Relaxed structures from a DFT study of Ru on Al's site in YAl3N4 (Cm)

They can include metastable forms and reference structures, such as a clean host or a free molecule. Learned potentials proposed many of the starting structures, and made any amorphous part.

A periodic cell (Al26N36RuY9, charge +2, atomic moments summing to 2.6 μB), relaxed in r2SCAN:
72
Lattice="0 -9.8123 0 9.1326 0 5.0285 -8.6343 -4.9061 5.0669" pbc="T T T"
Y -0.004 -0.016 0.003
N 0.172 -1.682 1.318
N 0.182 -8.191 1.365
N 0.149 -4.931 1.35
Al 1.906 -8.189 2.014
Al 1.899 -1.661 1.978
Al 1.857 -4.916 2.085
Al -1.32 -8.125 2.417
Al -1.345 -4.93 2.442
Al -1.325 -1.743 2.39
N -1.12 -9.877 3.354
N 4.714 -8.157 3.428
N 4.727 -4.9 3.429
N -1.221 -3.307 3.449
N 4.708 -1.637 3.435
N -1.205 -6.556 3.466
N 1.237 -1.684 3.869
N -4.599 -9.811 3.962
N 1.249 -8.161 3.988
N -4.633 -6.53 3.966
N 1.305 -4.915 3.969
N -4.641 -3.267 3.959
Al -5.498 -11.442 4.479
Ru 0.432 -9.844 4.538
Al -5.49 -8.171 4.484
Al 6.33 -8.173 4.458
Al 0.364 -6.48 4.537
Al -5.518 -4.899 4.462
Al 6.331 -4.9 4.459
Al 0.355 -3.353 4.493
Al 6.323 -1.627 4.467
Y -2.663 -9.783 5.027
Y 3.242 -8.157 5.049
Y 3.251 -4.912 5.05
Y 3.205 -1.644 5.024
Y -2.732 -13.072 5.057
Y -8.604 -11.467 5.064
Y -2.729 -6.51 5.064
N -2.552 -11.401 6.38
N 3.391 -9.82 6.356
N -2.559 -8.174 6.388
N 3.372 -6.546 6.39
N -2.552 -4.882 6.408
N 3.368 -3.252 6.373
N -5.802 -11.453 6.529
N -5.797 -8.194 6.519
N 6.055 -8.181 6.519
N 0.109 -6.516 6.529
N -5.797 -4.916 6.526
N 6.032 -4.909 6.497
N 0.115 -3.249 6.504
N 6.055 -1.641 6.51
N 0.118 -9.745 6.562
Al 5.086 -9.822 7.114
Al 5.072 -6.535 7.136
Al 5.068 -3.272 7.127
Al -0.88 -11.482 7.168
Al -0.886 -8.095 7.176
Al -0.857 -4.884 7.158
Al -4.031 -11.424 7.508
Al 1.98 -9.793 7.54
Al -4.035 -8.185 7.511
Al 1.899 -6.526 7.508
Al -4.023 -4.9 7.524
Al 1.898 -3.26 7.498
N 2.018 -11.427 8.476
N 2.04 -8.166 8.479
N 1.994 -4.89 8.485
N -1.429 -14.708 9.016
N -1.409 -11.444 9.017
N -1.425 -8.159 9.022
Y 0.523 -8.221 10.064

A periodic cell (Al26N36RuY9, charge +5), relaxed in r2SCAN:
72
Lattice="0 -9.8123 0 9.1326 0 5.0285 -8.6343 -4.9061 5.0669" pbc="T T T"
Y -0.027 -9.824 0.032
N 0.143 -4.921 1.323
N 0.195 -8.168 1.399
N 0.19 -1.667 1.394
Al 1.955 -8.198 1.922
Al 1.949 -1.639 1.925
Al 1.839 -4.918 2.09
Al -1.348 -8.048 2.388
Al -1.354 -4.917 2.411
Al -1.353 -1.782 2.385
N -1.203 -9.822 3.333
N 4.715 -4.916 3.426
N 4.666 -8.175 3.472
N -1.2 -6.527 3.469
N -1.207 -3.306 3.464
N 4.661 -1.658 3.471
N 1.109 -11.366 3.93
N -4.744 -9.82 3.912
N 1.107 -8.289 3.934
N 7.187 -9.82 3.977
N -4.623 -6.522 3.967
N 1.31 -4.914 3.984
N -4.626 -3.305 3.969
Al -5.525 -4.916 4.436
Al 6.322 -4.915 4.447
Ru 0.297 -9.825 4.467
Al 6.3 -8.183 4.471
Al 6.298 -1.647 4.47
Al -5.487 -11.551 4.571
Al -5.488 -8.088 4.575
Al 0.315 -6.415 4.564
Al 0.312 -3.411 4.557
Y -2.768 -9.819 5.026
Y 3.146 -11.462 5.057
Y 3.147 -8.164 5.051
Y -2.736 -6.51 5.061
Y 3.276 -4.917 5.074
Y -2.736 -3.318 5.062
N -0.254 -9.829 6.187
N 3.496 -9.813 6.309
N -2.641 -11.452 6.365
N -2.64 -8.187 6.365
N 3.363 -6.578 6.392
N -2.554 -4.915 6.448
N 3.362 -3.246 6.391
N 6.087 -8.162 6.516
N 0.097 -6.558 6.518
N -5.784 -4.918 6.515
N 6.024 -4.912 6.488
N 0.096 -3.269 6.516
N 6.081 -1.663 6.513
N -5.807 -11.462 6.552
N -5.809 -8.186 6.553
Al 5.196 -9.818 7.035
Al 5.066 -6.542 7.131
Al 5.064 -3.284 7.133
Al -0.983 -11.586 7.157
Al -0.987 -8.047 7.159
Al -0.869 -4.914 7.198
Al -4.07 -11.449 7.548
Al -4.072 -8.195 7.546
Al 1.9 -6.556 7.525
Al 1.897 -3.271 7.521
Al -4.023 -4.916 7.564
Al 2.649 -9.816 7.908
N 2.073 -11.467 8.521
N 2.075 -8.168 8.525
N 1.963 -4.912 8.493
N -1.433 -11.464 8.986
N -1.436 -8.175 8.987
Y 0.513 -11.45 10.052
Y 0.51 -8.201 10.053

A periodic cell (Al26N36RuY9, charge +4, atomic moments summing to 0.9 μB), relaxed in r2SCAN:
72
Lattice="0 -9.8123 0 9.1326 0 5.0285 -8.6343 -4.9061 5.0669" pbc="T T T"
N 0.168 -8.164 1.349
N 0.143 -4.919 1.326
N 0.168 -1.67 1.348
Al 1.897 -8.198 1.961
Al 1.896 -1.635 1.963
Al 1.832 -4.916 2.099
Al -1.335 -8.074 2.389
Al -1.346 -4.917 2.418
Al -1.336 -1.757 2.389
N -1.203 -9.823 3.337
N 4.707 -4.916 3.423
N 4.672 -8.178 3.466
N -1.191 -6.535 3.458
N -1.195 -3.3 3.456
N 4.673 -1.654 3.462
N 1.163 -11.384 3.94
N -4.745 -9.82 3.93
N 1.165 -8.263 3.937
N -4.619 -6.522 3.975
N 1.304 -4.914 3.99
N -4.621 -3.306 3.975
N 7.185 -0.008 3.968
Al 6.315 -4.915 4.439
Ru 0.317 -9.819 4.502
Al 6.303 -8.183 4.463
Al -5.522 -4.915 4.456
Al 0.332 -3.383 4.548
Al 6.304 -1.647 4.463
Al -5.491 -11.559 4.592
Al -5.493 -8.081 4.594
Al 0.332 -6.443 4.551
Y -2.757 -9.821 5.023
Y 9.112 -0.011 5.037
Y 3.171 -11.462 5.057
Y 3.17 -8.17 5.057
Y -2.72 -6.508 5.053
Y 3.266 -4.911 5.072
Y -2.723 -3.321 5.053
N -0.27 -9.825 6.217
N 3.495 -9.816 6.331
N -2.653 -11.457 6.356
N -2.653 -8.184 6.356
N 3.366 -6.571 6.393
N -2.563 -4.915 6.438
N 3.364 -3.251 6.393
N 6.079 -8.164 6.514
N 0.09 -6.56 6.52
N -5.81 -4.915 6.525
N 6.027 -4.913 6.487
N 0.088 -3.271 6.519
N 6.076 -1.663 6.513
N -5.822 -11.466 6.566
N -5.823 -8.18 6.565
Al 5.199 -9.82 7.043
Al -0.988 -11.573 7.141
Al -0.99 -8.069 7.142
Al 5.067 -6.541 7.133
Al 5.066 -3.285 7.133
Al -0.875 -4.915 7.189
Al -4.077 -11.455 7.541
Al -4.079 -8.189 7.54
Al 1.901 -6.555 7.52
Al -4.038 -4.915 7.55
Al 1.899 -3.273 7.518
Al 2.655 -9.818 7.928
N 2.08 -11.475 8.526
N 2.08 -8.163 8.528
N 1.981 -4.914 8.484
N -1.442 -11.46 8.973
N -1.443 -8.18 8.975
Y 0.502 -11.445 10.045
Y 0.502 -8.204 10.046

A periodic cell (Al26N36RuY9, charge -4, atomic moments summing to 0.9 μB), relaxed in r2SCAN:
72
Lattice="0 -9.8123 0 9.1326 0 5.0285 -8.6343 -4.9061 5.0669" pbc="T T T"
Y -0.033 -9.819 0.039
N 0.161 -8.101 1.27
N 0.121 -4.915 1.258
N 0.164 -1.726 1.268
Al 1.818 -4.912 2.037
Al 1.863 -8.128 2.065
Al 1.865 -1.696 2.064
Al -3.732 -9.821 2.218
Al -1.406 -8.108 2.277
Al -1.404 -1.723 2.276
Al -1.336 -4.915 2.411
N -1.793 -9.822 2.806
N 4.661 -8.188 3.395
N -1.241 -6.557 3.397
N 4.69 -4.915 3.427
N -1.24 -3.273 3.395
N 4.662 -1.64 3.394
N 1.445 -7.971 3.843
N 1.446 -1.849 3.842
N -4.595 -6.523 3.949
N 1.176 -4.908 3.897
N -4.593 -3.304 3.949
N 7.158 -9.821 3.975
N 7.136 -6.586 3.969
N 7.133 -3.242 3.975
N -4.405 -9.821 4.118
Al 0.395 -6.6 4.419
Al 0.394 -3.217 4.424
Al -5.396 -11.406 4.487
Al -5.394 -8.238 4.488
Al 6.251 -8.165 4.457
Al -5.51 -4.913 4.488
Al 6.294 -4.915 4.454
Al 6.249 -1.663 4.459
Y 3.103 -4.918 4.947
Y -2.193 -9.82 4.989
Y -2.686 -6.566 5.047
Y -2.684 -3.267 5.046
Y 3.209 -11.392 5.123
Y 3.209 -8.256 5.123
Ru 0.69 -9.828 5.228
N -2.584 -11.441 6.387
N -2.584 -8.205 6.388
N 5.982 -8.018 6.371
N 3.319 -6.494 6.36
N -2.579 -4.915 6.395
N 3.319 -3.343 6.36
N 5.982 -1.813 6.372
N -5.798 -11.426 6.482
N -5.796 -8.214 6.48
N -5.832 -4.913 6.479
N 6.016 -4.916 6.485
N 3.657 -9.825 6.558
N 0.086 -6.525 6.592
N 0.086 -3.311 6.596
Al 5.032 -6.512 7.075
Al 5.033 -3.319 7.076
Al -0.892 -11.46 7.183
Al -0.9 -8.179 7.196
Al -0.884 -4.917 7.183
N 0.015 -9.816 7.259
Al -4.072 -11.439 7.476
Al 1.983 -9.823 7.46
Al -4.072 -8.203 7.476
Al 1.895 -6.546 7.515
Al -4.09 -4.914 7.492
Al 1.893 -3.286 7.512
N 2.15 -11.483 8.493
N 2.152 -8.162 8.495
N 1.993 -4.916 8.53
Y 0.52 -11.425 9.937
Y 0.519 -8.216 9.938

A periodic cell (Al26N36RuY9, charge -1, atomic moments summing to 1.7 μB), relaxed in r2SCAN:
72
Lattice="0 -9.8123 0 9.1326 0 5.0285 -8.6343 -4.9061 5.0669" pbc="T T T"
Y 0.14 -9.817 0.107
N 0.079 -8.094 1.364
N 0.122 -4.91 1.382
N 0.077 -1.729 1.362
Al 1.788 -8.137 2.084
Al 1.835 -4.909 2.102
Al 1.786 -1.682 2.081
Ru 4.3 -9.81 2.371
Al -1.376 -8.149 2.475
Al -1.361 -4.91 2.496
Al -1.376 -1.67 2.475
N -1.181 -9.816 3.405
N 4.824 -8.018 3.419
N 4.731 -4.906 3.434
N 4.819 -1.791 3.412
N -1.271 -6.534 3.519
N -1.269 -3.287 3.518
N -4.642 -9.814 3.941
N 1.277 -8.159 3.958
N -4.632 -6.537 3.965
N 1.28 -4.907 3.974
N -4.635 -3.285 3.967
N 1.276 -1.656 3.954
N 7.332 -9.813 4.053
Al 6.399 -8.175 4.444
Al -5.557 -4.911 4.422
Al 6.398 -1.637 4.441
Al -5.509 -11.454 4.464
Al 0.413 -9.814 4.457
Al -5.51 -8.176 4.464
Al 0.382 -6.543 4.498
Al 6.344 -4.906 4.457
Al 0.382 -3.274 4.499
Y 3.275 -8.188 4.944
Y 3.271 -1.629 4.944
Y -2.692 -9.812 4.974
Y 3.23 -4.913 5.037
Y -2.74 -13.146 5.194
Y -2.744 -6.476 5.198
N 3.371 -9.816 6.33
N -6.186 -4.91 6.348
N -2.534 -11.4 6.358
N -2.534 -8.224 6.357
N 3.372 -6.573 6.351
N 3.374 -3.246 6.352
N -5.822 -11.439 6.518
N 0.135 -9.813 6.494
N -5.823 -8.192 6.519
N 6.023 -8.173 6.505
N 0.135 -6.563 6.52
N 6.024 -4.908 6.5
N 0.137 -3.251 6.52
N 6.023 -1.644 6.505
N -2.429 -4.902 6.619
Al -0.838 -11.43 7.124
Al 5.057 -9.816 7.095
Al -0.839 -8.195 7.124
Al 5.064 -6.554 7.128
Al 5.066 -3.263 7.128
Al -0.732 -4.906 7.253
Al -4.014 -11.389 7.479
Al 1.91 -9.816 7.456
Al -4.014 -8.239 7.477
Al 1.894 -6.568 7.459
Al 1.896 -3.249 7.463
N 1.974 -4.909 8.407
N 2.025 -11.442 8.465
N 2.025 -8.188 8.463
N -1.377 -11.418 8.996
N -1.38 -8.204 8.995
Y 0.525 -11.421 10.078
Y 0.524 -8.214 10.076

A periodic cell (Al26N36RuY9, charge -1, atomic moments summing to 3.5 μB), relaxed in r2SCAN:
72
Lattice="0 -9.8123 0 9.1326 0 5.0285 -8.6343 -4.9061 5.0669" pbc="T T T"
Y 0.125 -9.817 0.084
N 0.077 -8.108 1.355
N 0.128 -4.911 1.378
N 0.077 -1.714 1.355
Al 1.783 -8.149 2.075
Al 1.838 -4.908 2.098
Al 1.783 -1.668 2.076
Al -1.371 -8.156 2.474
Al -1.354 -4.91 2.489
Al -1.371 -1.665 2.475
N -1.187 -9.817 3.416
N 4.733 -4.91 3.403
N 4.796 -8.01 3.485
N -1.251 -6.538 3.495
N -1.249 -3.284 3.497
N 4.796 -1.807 3.482
N 1.277 -8.164 3.945
N 1.276 -1.648 3.944
N -4.633 -9.813 3.965
N 7.301 -9.813 4.029
N -4.655 -6.536 3.953
N 1.284 -4.907 3.97
N -4.656 -3.28 3.954
Al -5.567 -4.907 4.442
Al 6.336 -4.907 4.441
Al -5.514 -11.451 4.472
Al 0.412 -9.813 4.454
Al -5.515 -8.177 4.471
Al 6.381 -8.172 4.477
Al 0.386 -6.542 4.494
Al 0.387 -3.273 4.495
Al 6.38 -1.643 4.475
Y -2.684 -9.815 5.006
Y 3.25 -8.194 4.984
Y 3.245 -4.905 5.021
Y 3.248 -1.624 4.979
Y -2.752 -6.488 5.125
Y -2.753 -3.325 5.124
N -6.154 -4.909 6.349
N -2.539 -11.433 6.371
N 3.372 -9.816 6.368
N -2.54 -8.195 6.371
N 3.369 -6.557 6.356
N 3.371 -3.257 6.357
N -5.829 -11.444 6.521
N 0.128 -9.814 6.495
N -5.828 -8.184 6.52
N 6.027 -8.176 6.526
N 0.15 -6.571 6.519
N -2.363 -4.907 6.492
N 6.027 -4.908 6.493
N 0.15 -3.243 6.519
N 6.027 -1.639 6.526
Al -0.839 -11.441 7.127
Al 5.061 -9.815 7.12
Al -0.84 -8.186 7.127
Al 5.059 -6.549 7.121
Al 5.061 -3.266 7.121
Al -0.712 -4.907 7.225
Ru -4.216 -4.903 7.428
Al -4.023 -11.415 7.49
Al 1.899 -9.816 7.471
Al -4.023 -8.216 7.49
Al 1.896 -6.565 7.466
Al 1.897 -3.253 7.466
N 1.964 -4.909 8.405
N 2.023 -11.443 8.469
N 2.022 -8.188 8.468
N -1.384 -11.427 8.998
N -1.384 -8.199 8.998
Y 0.524 -11.423 10.076
Y 0.524 -8.211 10.076

A periodic cell (Al26N36RuY9, charge +1), relaxed in r2SCAN:
72
Lattice="0 -9.8123 0 9.1326 0 5.0285 -8.6343 -4.9061 5.0669" pbc="T T T"
N 0.124 -8.194 1.325
N 0.121 -1.624 1.325
N 0.134 -4.908 1.389
Al 1.854 -8.215 2.055
Al 1.84 -4.907 2.109
Al 1.851 -1.599 2.054
Al -1.323 -8.169 2.484
Al -1.352 -4.909 2.477
Al -1.323 -1.647 2.486
N -1.212 -9.814 3.437
N 4.727 -4.908 3.428
N 4.767 -8.044 3.514
N -1.244 -6.545 3.484
N -1.248 -3.274 3.486
N 4.765 -1.767 3.514
N 7.012 -9.812 3.869
N 1.272 -8.178 3.926
N 1.268 -1.635 3.925
N -4.602 -9.811 3.97
N -4.68 -6.527 3.958
N 1.282 -4.906 3.973
N -4.684 -3.283 3.956
Al -5.516 -11.432 4.47
Al 0.396 -9.813 4.452
Al -5.515 -8.19 4.471
Al 0.398 -6.551 4.466
Al -5.598 -4.907 4.516
Al 6.35 -4.906 4.465
Al 0.396 -3.264 4.468
Al 6.347 -8.06 4.573
Al 6.345 -1.751 4.574
Y 8.999 -9.814 5.019
Y 3.175 -8.168 5.035
Y 3.218 -4.91 5.041
Y 3.17 -1.65 5.034
Y -2.786 -13.095 5.057
Y -8.566 -11.43 5.084
Y -2.668 -9.812 5.062
Y -8.566 -8.198 5.082
Y -2.781 -6.526 5.057
N -2.559 -11.475 6.403
N 3.377 -9.815 6.355
N -2.561 -8.148 6.404
N 3.371 -6.547 6.38
N -2.297 -4.904 6.396
N 3.369 -3.271 6.377
N -5.827 -11.441 6.513
N 0.1 -9.811 6.495
N -5.828 -8.185 6.514
N 6.044 -8.168 6.527
N 0.18 -6.574 6.513
N -5.873 -4.908 6.475
N 6.027 -4.906 6.504
N 0.183 -3.238 6.513
N 6.045 -1.648 6.529
Al -0.838 -11.451 7.14
Al 5.072 -9.814 7.13
Al -0.839 -8.172 7.141
Al 5.061 -6.531 7.136
Al -0.595 -4.906 7.103
Al 5.06 -3.283 7.136
Al -4.078 -11.4 7.469
Al 1.883 -9.813 7.472
Al -4.079 -8.226 7.47
Al 1.915 -6.568 7.509
Al 1.916 -3.246 7.512
Ru -3.499 -4.906 7.818
N 2.021 -11.423 8.47
N 2.021 -8.202 8.469
N 1.9 -4.908 8.485
N -1.366 -11.426 9.026
N -1.368 -8.195 9.025

A periodic cell (Al26N36RuY9, charge +3, atomic moments summing to 1.8 μB), relaxed in r2SCAN:
72
Lattice="0 -9.8123 0 9.1326 0 5.0285 -8.6343 -4.9061 5.0669" pbc="T T T"
N 0.185 -8.194 1.336
N 0.143 -4.907 1.336
N 0.182 -1.623 1.337
Al 1.834 -8.101 2.139
Al 1.826 -4.907 2.097
Al 1.831 -1.713 2.138
Al -1.337 -4.909 2.434
Al -1.307 -8.185 2.451
Al -1.308 -1.632 2.453
N -1.187 -9.814 3.42
N 4.736 -8.148 3.411
N -1.216 -6.552 3.431
N 4.705 -4.909 3.43
N -1.219 -3.268 3.434
N 4.74 -1.665 3.412
N -4.633 -3.271 3.95
N -4.607 -9.814 3.971
N 1.301 -8.165 3.983
N -4.629 -6.546 3.951
N 1.271 -4.907 3.957
N 1.297 -1.651 3.982
Al -5.507 -4.909 4.329
Al -5.525 -11.436 4.46
Al 0.412 -9.814 4.475
Al -5.523 -8.192 4.461
Al 6.385 -8.148 4.527
Al 0.398 -6.537 4.471
Al 6.323 -4.908 4.467
Al 0.395 -3.28 4.472
Al 6.384 -1.667 4.527
Y -2.66 -9.813 5.032
Y 9.092 -9.815 5.024
Y -2.709 -6.553 5.008
Y 3.188 -4.913 5.045
Y -2.715 -3.256 5.007
Y 3.208 -11.463 5.08
Y -8.615 -11.443 5.06
Y -8.614 -8.184 5.059
Y 3.212 -8.17 5.084
N -2.585 -11.477 6.383
N 3.357 -9.819 6.386
N -2.585 -8.148 6.383
N 3.358 -6.545 6.395
N 3.355 -3.278 6.391
N -5.821 -11.439 6.528
N 0.077 -9.813 6.507
N -5.82 -8.187 6.528
N 6.031 -8.183 6.477
N 0.091 -6.537 6.512
N -2.542 -4.906 6.459
N 6.026 -4.908 6.488
N 0.091 -3.278 6.511
N 6.033 -1.637 6.479
N -5.716 -4.908 6.64
Al -0.868 -11.45 7.135
Al 5.07 -9.816 7.134
Al -0.868 -8.177 7.136
Al 5.078 -6.539 7.104
Al 5.075 -3.278 7.103
Al -0.732 -4.908 7.168
Al -4.088 -11.368 7.436
Al -4.086 -8.259 7.438
Al 1.856 -9.816 7.487
Al 1.874 -6.566 7.495
Al 1.874 -3.253 7.496
Ru -3.974 -4.907 7.578
N 1.998 -11.443 8.472
N 1.999 -8.19 8.471
N 1.96 -4.91 8.478
N -1.433 -11.454 9.005
N -1.432 -8.174 9.005
N -1.496 -4.907 8.976

A periodic cell (Al26N36RuY9, charge -3, atomic moments summing to 1.7 μB), relaxed in r2SCAN:
72
Lattice="0 -9.8123 0 9.1326 0 5.0285 -8.6343 -4.9061 5.0669" pbc="T T T"
N 0.09 -8.116 1.392
N 0.113 -4.912 1.413
N 0.089 -1.709 1.389
Al 1.85 -8.206 2.088
Al 1.841 -4.909 2.111
Al 1.85 -1.612 2.084
Ru 4.069 -9.808 2.244
Al -1.358 -8.154 2.509
Al -1.382 -4.91 2.517
Al -1.358 -1.667 2.509
N 4.759 -4.909 3.409
N -1.211 -9.817 3.455
N 4.87 -7.997 3.548
N -1.289 -6.526 3.529
N -1.287 -3.295 3.529
N 4.869 -1.82 3.544
N -4.641 -9.813 3.949
N -4.655 -6.551 3.899
N -4.658 -3.266 3.902
N 1.202 -8.152 3.967
N 1.282 -4.907 3.989
N 1.204 -1.66 3.962
N 7.352 -0.002 4.048
Al -5.562 -4.908 4.35
Al 6.366 -4.907 4.447
Al -5.512 -11.455 4.458
Al 0.389 -9.813 4.479
Al -5.511 -8.172 4.456
Al 6.418 -8.186 4.488
Al 0.354 -6.538 4.515
Al 0.356 -3.277 4.514
Al 6.416 -1.63 4.488
Y 3.235 -8.239 4.886
Y 3.233 -1.577 4.881
Y -2.714 -9.814 5.032
Y 3.261 -4.904 5.02
Y -8.567 -11.428 5.085
Y -8.566 -8.21 5.084
Y -2.804 -13.156 5.191
Y -2.804 -6.47 5.193
Y -8.442 -4.91 5.157
N -6.274 -4.91 6.127
N 3.386 -9.816 6.345
N 3.372 -6.593 6.307
N 3.375 -3.217 6.309
N -2.521 -11.42 6.392
N -2.52 -8.207 6.393
N -5.822 -11.424 6.516
N 0.135 -9.814 6.513
N -5.821 -8.205 6.516
N 6.06 -8.184 6.545
N 0.145 -6.576 6.528
N -2.382 -4.906 6.505
N 6.018 -4.908 6.481
N 0.146 -3.238 6.525
N 6.059 -1.631 6.545
Al -0.825 -11.441 7.146
Al 5.072 -9.815 7.103
Al -0.824 -8.185 7.146
Al 5.06 -6.578 7.092
Al 5.061 -3.237 7.093
Al -0.75 -4.907 7.234
Al 1.902 -6.574 7.426
Al 1.902 -3.242 7.426
Al -3.992 -11.449 7.531
Al 1.915 -9.816 7.454
Al -3.992 -8.183 7.53
N 1.972 -4.908 8.323
N 2.025 -11.442 8.461
N 2.026 -8.188 8.459
N -1.329 -11.415 9.022
N -1.33 -8.21 9.023

A periodic cell (Al26N36RuY9, charge -2, atomic moments summing to 2.5 μB), relaxed in r2SCAN:
72
Lattice="0 -9.8123 0 9.1326 0 5.0285 -8.6343 -4.9061 5.0669" pbc="T T T"
N 0.083 -8.114 1.369
N 0.125 -4.914 1.399
N 0.073 -1.72 1.364
Al 1.816 -8.18 2.073
Al 1.843 -4.911 2.108
Al 1.803 -1.653 2.067
Ru 4.215 -9.794 2.39
Al -1.365 -8.155 2.489
Al -1.366 -4.912 2.506
Al -1.37 -1.669 2.487
N -1.194 -9.82 3.429
N 4.747 -4.908 3.409
N 4.843 -7.992 3.519
N -1.269 -6.535 3.513
N -1.267 -3.289 3.513
N 4.828 -1.815 3.509
N 1.244 -8.162 3.944
N -4.654 -6.54 3.934
N -4.657 -3.28 3.935
N 1.247 -1.652 3.937
N -4.639 -9.813 3.957
N 1.286 -4.907 3.98
N 7.328 -0.001 4.036
Al -5.572 -4.911 4.397
Al 6.35 -4.907 4.447
Al -5.511 -11.456 4.463
Al 0.404 -9.813 4.461
Al -5.512 -8.172 4.463
Al 6.405 -8.175 4.476
Al 0.373 -6.542 4.499
Al 0.374 -3.274 4.5
Al 6.396 -1.636 4.47
Y 3.245 -8.217 4.931
Y 3.241 -1.601 4.936
Y -2.697 -9.81 5.011
Y 3.257 -4.907 5.023
Y -8.583 -11.424 5.065
Y -8.592 -8.22 5.059
Y -2.774 -13.135 5.165
Y -2.774 -6.479 5.168
Y -8.473 -4.915 5.151
N -6.216 -4.922 6.239
N 3.371 -6.575 6.337
N 3.374 -3.24 6.339
N -2.526 -11.411 6.384
N 3.38 -9.813 6.359
N -2.528 -8.207 6.384
N -5.819 -11.443 6.52
N 0.137 -9.812 6.5
N -5.82 -8.191 6.521
N 6.044 -8.178 6.535
N 0.144 -6.572 6.517
N -2.392 -4.899 6.49
N 6.026 -4.909 6.489
N 0.147 -3.237 6.517
N 6.039 -1.636 6.534
Al -0.828 -11.435 7.135
Al 5.066 -9.814 7.109
Al -0.831 -8.186 7.134
Al 5.06 -6.563 7.112
Al 5.062 -3.255 7.112
Al -0.752 -4.903 7.221
Al 1.894 -6.568 7.444
Al 1.896 -3.249 7.445
Al -3.998 -11.426 7.515
Al 1.91 -9.814 7.463
Al -4.002 -8.203 7.514
N 1.967 -4.909 8.365
N 2.026 -11.444 8.463
N 2.023 -8.185 8.464
N -1.35 -11.415 9.011
N -1.361 -8.205 9.007

A periodic cell (Al26N36RuY9, atomic moments summing to 0.8 μB), relaxed in r2SCAN:
72
Lattice="0 -9.8123 0 9.1326 0 5.0285 -8.6343 -4.9061 5.0669" pbc="T T T"
N 0.115 -8.198 1.32
N 0.115 -1.619 1.321
N 0.142 -4.908 1.395
Al 1.849 -8.222 2.052
Al 1.85 -4.907 2.108
Al 1.85 -1.591 2.051
Al -1.326 -8.169 2.482
Al -1.35 -4.907 2.477
Al -1.326 -1.645 2.482
Ru 5.056 -9.806 2.831
N -1.208 -9.813 3.437
N 4.748 -4.908 3.408
N -1.232 -6.543 3.476
N -1.234 -3.272 3.478
N 4.77 -1.869 3.543
N 4.763 -7.944 3.556
N 7.002 -9.809 3.878
N 1.268 -8.179 3.922
N 1.269 -1.634 3.921
N -4.603 -9.812 3.984
N -4.678 -6.526 3.957
N 1.298 -4.906 3.975
N -4.68 -3.283 3.954
Al 6.363 -4.905 4.449
Al -5.514 -11.437 4.474
Al 0.4 -9.814 4.45
Al -5.513 -8.186 4.475
Al 0.406 -6.549 4.469
Al -5.599 -4.906 4.512
Al 0.406 -3.264 4.469
Al 6.332 -8.054 4.568
Al 6.333 -1.755 4.561
Y 3.197 -11.419 5.012
Y 9 -9.815 5.002
Y 3.189 -8.201 5.023
Y 3.248 -4.907 5.028
Y -8.563 -11.431 5.092
Y -2.667 -9.819 5.06
Y -8.562 -8.197 5.091
Y -2.77 -6.525 5.062
Y -2.773 -3.3 5.061
N -2.547 -11.476 6.394
N 3.372 -9.813 6.408
N -2.544 -8.163 6.391
N 3.366 -6.547 6.37
N -2.35 -4.914 6.384
N 3.365 -3.26 6.364
N -5.828 -11.444 6.509
N 0.11 -9.814 6.499
N -5.827 -8.184 6.508
N 6.046 -8.165 6.538
N 0.172 -6.571 6.513
N -5.911 -4.906 6.452
N 6.024 -4.905 6.498
N 0.171 -3.245 6.513
N 6.046 -1.646 6.535
Al -0.836 -11.454 7.14
Al 5.07 -9.812 7.137
Al -0.834 -8.175 7.14
Al 5.051 -6.533 7.132
Al -0.658 -4.908 7.084
Al 5.05 -3.275 7.13
Al -4.063 -11.4 7.471
Al 1.883 -9.813 7.489
Al -4.06 -8.23 7.468
Al 1.911 -6.562 7.497
Al 1.912 -3.249 7.495
N 2.018 -11.434 8.478
N 2.019 -8.191 8.477
N 1.91 -4.905 8.476
N -1.345 -11.423 9.027
N -1.344 -8.2 9.026

A periodic cell (Al26N36RuY9, atomic moments summing to 2.6 μB), relaxed in r2SCAN:
72
Lattice="0 -9.8123 0 9.1326 0 5.0285 -8.6343 -4.9061 5.0669" pbc="T T T"
Y 0.112 -9.815 0.109
N 0.089 -8.096 1.359
N 0.119 -4.91 1.365
N 0.089 -1.723 1.358
Al 1.78 -8.122 2.095
Al 1.825 -4.908 2.095
Al 1.78 -1.693 2.095
Al -1.374 -8.151 2.462
Al -1.355 -4.91 2.482
Al -1.373 -1.667 2.464
N -1.177 -9.815 3.394
N 4.781 -8.037 3.38
N 4.717 -4.907 3.425
N 4.783 -1.776 3.377
N -1.26 -6.539 3.503
N -1.259 -3.282 3.503
N -4.633 -9.814 3.945
N 7.31 -9.814 4.048
N 1.295 -8.158 3.966
N -4.634 -6.536 3.978
N 1.273 -4.907 3.966
N -4.635 -3.283 3.98
N 1.293 -1.655 3.965
Al -5.514 -11.446 4.47
Al 0.418 -9.813 4.456
Al -5.514 -8.183 4.468
Al 6.388 -8.173 4.454
Al 0.389 -6.543 4.497
Al -5.554 -4.909 4.451
Al 6.33 -4.908 4.452
Al 0.389 -3.274 4.496
Al 6.388 -1.642 4.454
Y -2.679 -9.813 4.973
Y 3.271 -8.172 4.988
Y 3.213 -4.909 5.037
Y 3.269 -1.648 4.983
Y -2.729 -6.479 5.149
Y -2.727 -3.332 5.148
N -2.546 -11.42 6.347
N 3.36 -9.818 6.336
N -2.546 -8.205 6.346
N 3.37 -6.558 6.367
N 3.371 -3.259 6.367
N -5.83 -11.435 6.516
N 0.12 -9.814 6.492
N -5.83 -8.193 6.516
N 6.01 -8.172 6.493
N 0.139 -6.561 6.525
N -6.106 -4.908 6.452
N 6.024 -4.908 6.499
N 0.139 -3.255 6.523
N 6.012 -1.646 6.495
N -2.385 -4.905 6.613
Al -0.847 -11.435 7.119
Al 5.051 -9.816 7.102
Al -0.848 -8.192 7.119
Al 5.064 -6.542 7.133
Al 5.065 -3.275 7.133
Al -0.679 -4.908 7.261
Ru -4.169 -4.907 7.437
Al -4.039 -11.377 7.451
Al 1.894 -9.815 7.462
Al -4.039 -8.251 7.45
Al 1.897 -6.569 7.478
Al 1.898 -3.249 7.48
N 1.967 -4.909 8.438
N 2.022 -11.439 8.468
N 2.022 -8.191 8.466
N -1.404 -11.431 8.988
N -1.404 -8.196 8.988
Y 0.512 -11.424 10.068
Y 0.512 -8.209 10.067
